Relaxed structures: Mo0.25W0.75Te2 on ZrSe2

In the stack, the two sheets are strained by up to about 3% to share a cell.

The stack (Mo4Se26Te32W12Zr13), relaxed in r2SCAN+rVV10:
87
Lattice="13.932 0 0 -6.966 12.0654 0 0 0 24.3504" pbc="T T F"
Se 8.04 0.311 7.027
Se 4.287 1.239 7.027
Se 0.535 2.165 7.027
Se 10.717 3.094 7.027
Se 6.967 4.022 7.027
Se 3.215 4.948 7.027
Se -0.536 5.876 7.028
Se 9.644 6.806 7.027
Se 5.895 7.733 7.027
Se 2.145 8.662 7.028
Se -1.609 9.591 7.028
Se -5.358 10.521 7.027
Se 4.825 11.446 7.027
Zr 0.001 0 8.57
Zr 10.182 0.929 8.565
Zr 6.43 1.857 8.565
Zr 2.679 2.784 8.566
Zr -1.07 3.711 8.566
Zr 9.11 4.64 8.566
Zr 5.359 5.569 8.566
Zr 1.61 6.497 8.564
Zr -2.142 7.423 8.564
Zr 8.038 8.353 8.565
Zr 4.289 9.283 8.565
Zr 0.536 10.21 8.563
Zr -3.217 11.137 8.565
Se 2.144 0.623 10.109
Se 12.326 1.545 10.111
Se 8.58 2.477 10.107
Se 4.825 3.403 10.109
Se 1.068 4.328 10.107
Se -2.683 5.261 10.106
Se 7.5 6.189 10.111
Se 3.75 7.109 10.103
Se -0.003 8.042 10.093
Se -3.754 8.977 10.101
Se 6.432 9.899 10.109
Se 2.685 10.824 10.098
Se -1.068 11.76 10.096
Te 0.311 2.178 13.722
Te 3.792 2.179 13.729
Te 7.27 2.177 13.728
Te 10.756 2.183 13.728
Te -1.428 5.199 13.728
Te 2.059 5.203 13.729
Te 5.533 5.201 13.722
Te 9.021 5.197 13.724
Te -3.169 8.205 13.733
Te 0.313 8.216 13.746
Te 3.793 8.217 13.731
Te 7.277 8.212 13.727
Te -4.917 11.226 13.726
Te -1.432 11.227 13.739
Te 2.043 11.235 13.737
Te 5.534 11.234 13.725
Mo 0.311 0.17 15.549
W 3.789 0.165 15.554
Mo 7.274 0.172 15.557
W 10.756 0.167 15.553
W -1.429 3.188 15.55
W 2.046 3.189 15.55
W 5.535 3.19 15.552
W 9.01 3.188 15.552
Mo -3.172 6.2 15.553
W 0.31 6.197 15.556
Mo 3.796 6.205 15.552
W 7.274 6.198 15.551
W -4.912 9.219 15.553
W -1.438 9.219 15.559
W 2.056 9.223 15.558
W 5.53 9.222 15.552
Te 0.31 2.177 17.374
Te 3.792 2.181 17.371
Te 7.275 2.179 17.376
Te 10.758 2.182 17.371
Te -1.434 5.198 17.376
Te 2.055 5.198 17.375
Te 5.532 5.199 17.375
Te 9.02 5.199 17.374
Te -3.174 8.209 17.377
Te 0.31 8.213 17.375
Te 3.794 8.21 17.377
Te 7.275 8.213 17.371
Te -4.918 11.231 17.375
Te -1.43 11.232 17.377
Te 2.049 11.233 17.378
Te 5.538 11.232 17.374
